Relaxed structures from a DFT study of randomly placed Si vacancies in Pt2Si (I4/mmm); 6.1 per 100 lattice sites, or 18% of the Si sites

They can include metastable forms, forms that only their symmetry keeps from distorting, and reference structures, such as a clean host or a free molecule. Many lattices were held, and may come from another functional. Learned potentials proposed many of the starting structures, and made any amorphous part.

A periodic cell (132 Pt and 54 Si atoms), relaxed in PBEsol with the lattice free:
186
Lattice="11.8886 -7.9139 -0.0158 -5.917 -9.8696 -8.351 3.9994 7.9447 -11.2247" pbc="T T T"
Pt -0.007 -1.948 -18.296
Pt 9.896 -7.899 -18.236
Pt 4.044 -5.824 -18.165
Pt 2.006 -3.8 -18.194
Pt 8.096 -9.807 -18.102
Pt 6.092 -7.833 -18.128
Si -0.015 -0.058 -16.863
Si 4.099 -7.83 -16.764
Si -0.037 -3.836 -16.785
Si 3.974 -3.778 -16.752
Pt 7.915 -9.901 -15.47
Pt 9.849 -7.925 -15.483
Pt 4.041 -9.842 -15.364
Pt 6.055 -7.888 -15.391
Pt 2.065 -7.845 -15.356
Pt 7.937 -5.931 -15.434
Pt 11.905 -5.934 -15.447
Pt 3.993 -5.831 -15.391
Pt -2.039 -4.005 -15.42
Pt 9.94 -3.931 -15.41
Pt 1.99 -3.817 -15.359
Pt 5.977 -3.844 -15.364
Pt 0.039 -1.932 -15.359
Pt 7.916 -1.934 -15.382
Pt 1.998 -0.033 -15.402
Pt -0.004 -5.839 -15.341
Pt 4 -1.899 -15.303
Si 9.875 -9.957 -14.098
Si 9.896 -5.981 -14.066
Si 5.986 -9.943 -13.969
Si 5.967 -5.892 -14.001
Si 1.997 -5.83 -13.96
Si 9.905 -1.946 -14.002
Si 2.004 1.933 -14.023
Si 5.99 1.966 -14.002
Si 2.136 -9.834 -13.861
Pt 4.012 -1.956 -12.66
Pt 7.944 -13.859 -12.644
Pt 5.894 -11.93 -12.582
Pt 7.935 -9.91 -12.597
Pt 5.903 -7.896 -12.581
Pt 9.883 -7.934 -12.624
Pt -1.916 -7.822 -12.567
Pt -0.011 -5.906 -12.615
Pt 4.001 -5.924 -12.58
Pt 7.945 -5.927 -12.594
Pt 11.899 -5.925 -12.63
Pt -1.999 -4.013 -12.632
Pt 5.974 -3.873 -12.637
Pt 9.95 -3.942 -12.613
Pt 2.001 -3.834 -12.631
Pt 0.014 -1.974 -12.645
Pt 7.924 -1.938 -12.632
Pt 11.944 -1.925 -12.595
Pt 2.003 -0.051 -12.649
Pt 5.99 -0.012 -12.633
Pt 9.995 0.042 -12.584
Pt 3.992 2.019 -12.594
Pt 7.988 2.034 -12.598
Pt 2.016 3.981 -12.616
Pt 5.986 4.004 -12.6
Pt 4.055 -9.87 -12.477
Pt 0.091 -9.832 -12.548
Pt 2.104 -7.84 -12.535
Si 3.99 -0.019 -11.266
Si 7.847 -11.923 -11.233
Si -3.904 -7.876 -11.162
Si 7.823 -7.941 -11.163
Si 0.017 -3.962 -11.236
Si 3.969 -3.932 -11.243
Si 7.93 -3.913 -11.237
Si 11.962 -3.901 -11.171
Si 0.029 -0.017 -11.248
Si 7.969 0.025 -11.222
Si 3.969 4.081 -11.16
Si 7.977 4.088 -11.194
Si 0.112 -7.833 -11.128
Si 12.096 0.049 -11.115
Pt 4.006 -13.771 -9.808
Pt 7.962 -13.845 -9.767
Pt 2.104 -11.837 -9.787
Pt 5.906 -11.829 -9.782
Pt 4.085 -9.909 -9.84
Pt 7.843 -9.912 -9.782
Pt -1.912 -7.954 -9.752
Pt 5.854 -7.959 -9.814
Pt 9.899 -7.888 -9.827
Pt 2.125 -7.807 -9.808
Pt 3.932 -5.907 -9.835
Pt 7.926 -5.91 -9.796
Pt 11.931 -5.924 -9.816
Pt -1.977 -3.969 -9.808
Pt 2.007 -3.952 -9.787
Pt 5.972 -3.922 -9.799
Pt 9.949 -3.929 -9.811
Pt -0.007 -1.963 -9.802
Pt 4.009 -1.947 -9.793
Pt 8.003 -1.94 -9.784
Pt 12.025 -1.936 -9.751
Pt 2.012 0.033 -9.798
Pt 5.988 0.05 -9.795
Pt 9.994 0.033 -9.811
Pt 3.984 2.01 -9.804
Pt 7.982 2.035 -9.805
Pt 5.968 4.02 -9.806
Pt 3.9 6.05 -9.815
Pt 6.01 -15.845 -9.744
Pt -3.904 -9.831 -9.702
Pt 0.047 -9.833 -9.749
Pt 0.116 -5.889 -9.734
Pt 2.022 4.045 -9.74
Si 2.113 -9.797 -8.49
Si 5.868 -5.995 -8.46
Si 5.934 -13.833 -8.387
Si 9.842 -9.896 -8.443
Si -1.895 -6.002 -8.382
Si 9.944 -5.891 -8.382
Si 2.002 -1.993 -8.408
Si 10.064 -1.975 -8.357
Si 6.008 -1.948 -8.385
Si 5.962 2.062 -8.362
Si 2.084 -13.801 -8.341
Si 2.02 2.12 -8.317
Pt 0 -9.866 -7.058
Pt 7.951 -13.867 -7.002
Pt 1.992 -11.794 -6.979
Pt 5.945 -11.822 -7.023
Pt 4.035 -9.891 -7.042
Pt 7.87 -9.893 -7.041
Pt -1.979 -7.995 -7.011
Pt 5.929 -7.954 -7.046
Pt 1.994 -7.862 -7.047
Pt 9.9 -7.902 -7.023
Pt 0.076 -5.955 -6.996
Pt 3.923 -5.926 -7.044
Pt 7.917 -5.919 -7.013
Pt 11.916 -5.866 -6.983
Pt -1.966 -3.962 -7.001
Pt 2.001 -3.979 -7.028
Pt 5.991 -3.951 -6.997
Pt 9.998 -3.948 -6.962
Pt 12.004 -2.059 -6.988
Pt -0.004 -1.955 -7.006
Pt 8 -1.954 -6.981
Pt 4.007 -1.943 -6.988
Pt 2.015 0.032 -7.015
Pt 6.025 0.042 -6.981
Pt 4.002 2.075 -6.955
Pt 4.001 -13.856 -6.923
Pt 2.001 4.029 -6.917
Si 7.904 -11.867 -5.636
Si 3.951 -11.84 -5.582
Si 0.004 -7.979 -5.594
Si 3.928 -7.936 -5.646
Si 7.889 -7.932 -5.645
Si 0.041 -3.98 -5.619
Si 3.972 -3.971 -5.628
Si 8.034 -3.923 -5.56
Si 0.018 0.065 -5.605
Si 4.016 0.088 -5.592
Pt 11.917 -5.884 -4.251
Pt 7.928 -9.892 -4.182
Pt 1.989 -7.958 -4.162
Pt 5.934 -7.915 -4.194
Pt 9.913 -7.906 -4.219
Pt 0.008 -5.951 -4.182
Pt 3.978 -5.935 -4.193
Pt 7.95 -5.945 -4.204
Pt -1.973 -3.959 -4.193
Pt 2.006 -3.938 -4.164
Pt 5.981 -3.94 -4.198
Pt 9.988 -3.93 -4.203
Pt 0.027 -1.966 -4.199
Pt 4.005 -1.957 -4.191
Pt 2.016 0.014 -4.215
Pt 8.034 -1.97 -4.148
Si 9.951 -9.851 -2.76
Si 5.98 -5.926 -2.782
Si 9.99 -5.89 -2.804
Si 6.019 -1.929 -2.769
Si 2.015 -1.902 -2.72
Pt 10 -7.883 -1.365
Pt 7.978 -5.938 -1.388
Pt 5.985 -3.937 -1.384
Pt 4.007 -1.891 -1.363
Pt 0.023 -1.903 -1.349

A periodic cell (132 Pt and 54 Si atoms), relaxed in PBEsol with the lattice free:
186
Lattice="-9.9437 9.8461 -2.7413 5.9496 9.8952 8.4414 7.9573 3.8754 -11.1802" pbc="T T T"
Pt -0.032 13.82 -12.5
Si 4.004 7.796 -11.186
Si 0.008 11.877 -11.104
Pt 3.999 5.827 -9.781
Pt 1.988 7.834 -9.774
Pt 5.97 7.899 -9.755
Pt -0.002 9.811 -9.765
Pt 3.978 9.871 -9.824
Pt 2.023 11.792 -9.791
Pt 1.904 15.747 -9.754
Pt 8.013 5.912 -9.738
Pt -1.991 11.847 -9.716
Pt 3.985 13.667 -9.692
Pt -0.056 13.831 -9.72
Si 6.043 5.881 -8.369
Si -1.988 9.859 -8.363
Si 2.059 9.878 -8.372
Si 5.953 10.037 -8.437
Si 1.97 13.751 -8.375
Si 1.947 17.731 -8.389
Pt 9.935 7.898 -7.052
Pt 4.011 5.917 -6.974
Pt 8.021 5.865 -6.986
Pt -1.99 7.819 -6.971
Pt 1.998 7.856 -6.987
Pt 5.976 7.937 -7.013
Pt 0.011 9.815 -6.967
Pt 7.947 9.913 -7.026
Pt -1.983 11.828 -6.957
Pt 5.929 11.961 -7.006
Pt -0.055 13.764 -6.978
Pt -1.993 15.715 -6.963
Pt 1.969 19.743 -6.958
Pt 6.04 3.937 -6.935
Pt -3.985 9.796 -6.949
Pt 4.01 9.961 -6.948
Pt -5.959 11.795 -6.921
Pt 2.019 11.81 -6.91
Pt 3.967 13.705 -6.946
Pt -3.914 13.778 -6.931
Pt 5.983 15.64 -6.923
Pt 1.957 15.743 -6.946
Pt 3.959 17.69 -6.935
Pt -0.014 17.752 -6.935
Si 7.981 7.848 -5.659
Si 4.044 3.94 -5.572
Si 0.003 7.832 -5.56
Si 3.997 7.961 -5.6
Si 0.022 11.801 -5.563
Si 7.925 11.921 -5.642
Si 3.985 15.632 -5.581
Si -0.039 15.714 -5.571
Si 8.073 15.688 -5.579
Si -3.945 11.8 -5.538
Si 3.951 19.699 -5.54
Pt 2.006 3.942 -4.174
Pt 0.007 5.86 -4.157
Pt 3.995 5.929 -4.176
Pt -1.987 7.82 -4.152
Pt 1.998 7.865 -4.175
Pt 5.982 7.888 -4.206
Pt 3.953 9.89 -4.171
Pt 7.933 9.874 -4.222
Pt 5.913 11.799 -4.22
Pt 9.928 11.92 -4.174
Pt 3.96 13.682 -4.158
Pt -3.977 9.8 -4.122
Pt -0.004 9.797 -4.119
Pt -7.965 9.855 -4.136
Pt -1.975 11.744 -4.094
Pt 2.003 11.748 -4.137
Pt -5.964 11.804 -4.125
Pt -0.006 13.74 -4.107
Pt -3.962 13.754 -4.086
Pt 7.988 13.787 -4.108
Pt -1.982 15.722 -4.094
Pt 1.968 15.706 -4.142
Pt 5.961 15.71 -4.139
Pt 9.974 15.693 -4.092
Pt -0.029 17.726 -4.132
Pt 3.95 17.681 -4.143
Pt 7.931 17.677 -4.122
Pt 1.964 19.71 -4.124
Pt 5.933 19.697 -4.114
Pt 3.959 21.689 -4.105
Si 1.922 1.951 -2.814
Si 5.987 5.902 -2.778
Si 5.902 9.847 -2.767
Si 9.917 9.94 -2.815
Si 5.963 13.707 -2.767
Si -2.007 5.832 -2.731
Si 2.006 5.943 -2.708
Si -5.975 9.848 -2.656
Si 2.004 9.774 -2.66
Si -1.975 13.711 -2.664
Si 2.015 13.674 -2.725
Si -5.981 13.823 -2.662
Si -2.054 17.727 -2.691
Si 1.964 17.695 -2.734
Si 5.943 17.697 -2.731
Si 1.976 21.747 -2.702
Si -1.988 9.73 -2.626
Pt -0.041 2.017 -1.417
Pt -1.983 3.87 -1.38
Pt 2.009 3.939 -1.377
Pt 4.014 5.94 -1.351
Pt 0.003 5.956 -1.36
Pt 5.934 7.861 -1.36
Pt 7.939 9.851 -1.394
Pt 9.926 11.888 -1.386
Pt 7.968 13.773 -1.362
Pt 11.867 13.829 -1.381
Pt -3.995 5.927 -1.346
Pt -2.002 7.789 -1.285
Pt 2.017 7.836 -1.271
Pt -5.956 7.855 -1.327
Pt -3.992 9.742 -1.27
Pt 0.005 9.697 -1.255
Pt -6.018 11.839 -1.284
Pt 5.921 11.768 -1.296
Pt 0.024 13.669 -1.27
Pt 3.965 13.681 -1.276
Pt -3.972 13.771 -1.283
Pt -1.967 15.718 -1.293
Pt 1.984 15.686 -1.324
Pt 5.925 15.708 -1.316
Pt -0.007 17.68 -1.313
Pt 3.947 17.699 -1.313
Pt 1.957 19.699 -1.319
Pt 3.984 9.735 -1.25
Pt -1.976 11.729 -1.249
Pt 1.989 11.716 -1.23
Si -0.064 0.094 -0.014
Si 0.003 4.004 0.037
Si 7.97 15.729 0.043
Si -4.011 11.727 0.137
Si 7.924 11.817 0.065
Si 3.94 15.645 0.137
Si 0.019 15.652 0.141
Si -4.014 15.866 0.053
Si -0.059 19.696 0.093
Si 0.032 11.613 0.256
Si 3.922 11.631 0.266
Pt -0.026 6.079 1.337
Pt -2.048 8.033 1.316
Pt 1.988 8.027 1.332
Pt 1.982 3.985 1.438
Pt 3.984 6.032 1.361
Pt 5.936 7.95 1.403
Pt -4.022 17.879 1.419
Pt -2.052 19.74 1.448
Pt -0.027 9.644 1.54
Pt 7.92 9.844 1.453
Pt -2.004 11.691 1.547
Pt 5.959 11.714 1.543
Pt 9.941 11.849 1.454
Pt 0.077 13.686 1.544
Pt -3.98 13.815 1.466
Pt 7.94 13.788 1.502
Pt 1.981 15.667 1.531
Pt 5.948 15.715 1.489
Pt -2.004 15.752 1.485
Pt -0.021 17.708 1.484
Pt 3.991 9.679 1.584
Pt 3.876 13.683 1.573
Pt 1.976 11.651 1.665
Si 1.97 6.089 2.699
Si -2.064 17.785 2.841
Si -1.943 13.714 2.87
Si 5.865 13.697 2.933
Si 1.966 17.675 2.902
Pt 1.972 8.055 4.129
Pt 0.033 9.95 4.123
Pt 3.95 6.043 4.182
Pt 3.925 10.043 4.162
Pt 0.051 13.799 4.25
Pt 5.886 11.771 4.294
Pt 2.083 11.885 4.287
Pt 3.919 13.748 4.328
Pt 1.985 15.707 4.259
Pt -2.006 15.783 4.261
Pt -4.026 17.825 4.26
Pt -0.041 17.766 4.282
Si 3.919 8.139 5.546
Si 0.018 15.777 5.667
Pt 3.917 10.02 7.023

A periodic cell (132 Pt and 54 Si atoms), relaxed in PBEsol with the lattice free:
186
Lattice="13.8582 -1.9685 2.7698 -1.9801 -13.8407 -2.8088 2.0122 1.9636 -14.0041" pbc="T T T"
Pt 2.002 -11.883 -15.405
Pt 5.965 -11.875 -15.439
Pt 3.968 -9.852 -15.433
Pt 2.065 -7.916 -15.413
Si 5.901 -5.875 -14.058
Si 1.985 -9.894 -13.988
Si 5.956 -9.863 -14.046
Si 9.895 -9.888 -14.017
Si 2.097 -5.904 -14.043
Si 1.988 -2.043 -13.975
Pt 9.928 -7.884 -12.662
Pt 11.884 -13.837 -12.611
Pt 1.966 -11.875 -12.579
Pt 5.998 -11.858 -12.621
Pt 9.872 -11.853 -12.592
Pt 13.857 -11.863 -12.605
Pt 0.004 -9.954 -12.551
Pt 3.98 -9.869 -12.613
Pt 7.928 -9.915 -12.61
Pt 11.913 -9.885 -12.625
Pt 1.989 -7.903 -12.596
Pt 5.949 -7.878 -12.646
Pt 13.912 -7.886 -12.641
Pt 3.989 -5.86 -12.577
Pt 7.926 -5.882 -12.634
Pt 11.906 -5.865 -12.622
Pt 3.97 -2.04 -12.558
Pt 7.938 -2.046 -12.584
Pt 1.976 -0.018 -12.579
Pt 5.957 -0.015 -12.614
Pt 2.043 -3.971 -12.549
Pt 5.964 -3.975 -12.545
Pt 9.908 -3.976 -12.523
Si 4.002 -11.874 -11.227
Si 7.942 -7.884 -11.248
Si 3.977 -7.839 -11.212
Si 11.922 -7.844 -11.246
Si 3.951 -0.048 -11.166
Si 7.97 -0.048 -11.195
Si 11.862 -0.025 -11.179
Si 15.851 -0.009 -11.215
Si 11.825 -11.916 -11.13
Pt 6.022 -11.857 -9.884
Pt 7.929 -9.914 -9.867
Pt 9.933 -7.91 -9.856
Pt 7.96 -5.873 -9.888
Pt 11.929 -5.868 -9.874
Pt 5.97 -3.981 -9.903
Pt 9.95 -3.946 -9.88
Pt 7.967 -2.059 -9.859
Pt 7.995 -13.813 -9.849
Pt 2.004 -11.862 -9.836
Pt 9.831 -11.917 -9.821
Pt 0.062 -9.954 -9.806
Pt 3.997 -9.876 -9.826
Pt 11.9 -9.878 -9.836
Pt 2.009 -7.926 -9.784
Pt 5.966 -7.895 -9.834
Pt 13.908 -7.914 -9.84
Pt 3.964 -5.864 -9.837
Pt 2.028 -3.961 -9.815
Pt 13.844 -3.941 -9.815
Pt 3.985 -2.058 -9.833
Pt 11.91 -2.025 -9.827
Pt 5.97 -0.03 -9.821
Pt 1.989 0.056 -9.752
Pt 9.917 0.056 -9.78
Pt 11.86 -13.847 -9.727
Si 6.039 -13.811 -8.469
Si 5.953 -5.906 -8.466
Si 9.958 -5.904 -8.483
Si 5.983 -2.065 -8.483
Si 5.946 -9.903 -8.407
Si 9.91 -9.94 -8.446
Si 13.854 -9.919 -8.385
Si 1.997 -5.952 -8.388
Si 13.877 -5.936 -8.417
Si 2.035 -1.961 -8.418
Si 9.95 -1.966 -8.444
Si 2.071 -9.918 -8.343
Si 13.835 -1.946 -8.348
Pt 8.015 -13.874 -7.085
Pt 11.925 -13.819 -7.095
Pt 9.922 -11.93 -7.068
Pt 7.955 -5.937 -7.059
Pt 4.011 -13.811 -7.031
Pt 5.923 -11.883 -7.028
Pt 0.061 -9.877 -6.979
Pt 7.94 -9.888 -7.038
Pt 11.882 -9.842 -7.003
Pt 2.1 -7.927 -6.951
Pt 5.937 -7.896 -7.022
Pt 9.954 -7.911 -7.044
Pt 13.836 -7.92 -7
Pt -0.01 -5.972 -7.03
Pt 3.991 -5.992 -6.993
Pt 11.898 -5.992 -7.006
Pt 1.991 -3.967 -6.991
Pt 5.961 -3.979 -6.995
Pt 9.932 -3.965 -7.018
Pt 13.867 -3.954 -6.996
Pt 4.004 -2.007 -6.991
Pt 7.957 -2.006 -7.029
Pt 11.877 -1.951 -6.955
Pt 5.991 -0.038 -7.038
Pt 2.037 0.05 -7.028
Pt 2.098 -11.873 -6.944
Pt 4.027 -9.892 -6.94
Si 7.917 -11.896 -5.682
Si 11.924 -11.849 -5.686
Si 0.122 -11.827 -5.552
Si 7.96 -7.896 -5.617
Si 3.939 -4.05 -5.565
Si 7.969 -4 -5.586
Si 11.883 -4.012 -5.578
Si 4.003 0.041 -5.607
Si 0.142 -7.888 -5.544
Pt 7.934 -13.859 -4.253
Pt 3.949 -13.786 -4.286
Pt 5.877 -11.862 -4.314
Pt 3.853 -9.875 -4.314
Pt 11.936 -9.85 -4.259
Pt 5.873 -7.915 -4.319
Pt 9.964 -7.853 -4.278
Pt 11.922 -1.954 -4.255
Pt 11.933 -13.811 -4.216
Pt 2.061 -11.797 -4.179
Pt 9.921 -11.843 -4.244
Pt 7.897 -9.897 -4.243
Pt 2.078 -7.92 -4.15
Pt 3.893 -6.012 -4.229
Pt 7.953 -5.954 -4.197
Pt 11.86 -6.011 -4.243
Pt 9.923 -4.051 -4.17
Pt 1.96 -4.02 -4.168
Pt 13.9 -3.957 -4.213
Pt 5.945 -3.949 -4.202
Pt 3.959 -1.982 -4.206
Pt 7.951 -1.98 -4.23
Pt 2.003 0.003 -4.188
Pt 0.096 -9.864 -4.137
Pt 0.058 -5.936 -4.15
Si 5.91 -13.811 -2.89
Si 5.777 -9.874 -2.947
Si 9.932 -9.78 -2.892
Si 5.879 -5.972 -2.876
Si 9.951 -2.026 -2.863
Si 13.903 -1.91 -2.89
Si 1.993 -13.776 -2.844
Si 9.916 -13.817 -2.833
Si 13.813 -5.991 -2.837
Si 1.965 -2.043 -2.803
Si 5.945 -1.939 -2.814
Pt 5.915 -11.832 -1.467
Pt 3.86 -9.862 -1.479
Pt 7.888 -9.856 -1.468
Pt 1.969 -7.89 -1.515
Pt 5.897 -7.92 -1.459
Pt 9.881 -7.834 -1.483
Pt 3.886 -5.921 -1.486
Pt 7.918 -5.928 -1.485
Pt 11.815 -5.922 -1.48
Pt 7.906 -13.825 -1.436
Pt 11.901 -13.819 -1.42
Pt 9.903 -11.813 -1.432
Pt 11.906 -9.848 -1.447
Pt 0.036 -5.916 -1.438
Pt 1.958 -4.005 -1.412
Pt 5.92 -3.96 -1.409
Pt 9.874 -4.006 -1.441
Pt 13.845 -3.948 -1.436
Pt -0.032 -1.996 -1.391
Pt 3.951 -1.992 -1.389
Pt 7.932 -2.004 -1.426
Pt 11.912 -1.98 -1.422
Pt 1.973 -0.017 -1.399
Si 11.94 -11.828 -0.028
Si 7.91 -7.818 -0.025
Si 11.872 -7.837 -0.044
Si 7.914 -4.051 0.027
Si 3.924 -4.042 0.034
Si 11.811 -4.007 -0.019
Pt 11.811 -5.92 1.444
Pt 9.873 -4 1.443
Pt 7.91 -1.976 1.361
Pt 11.852 -1.973 1.383
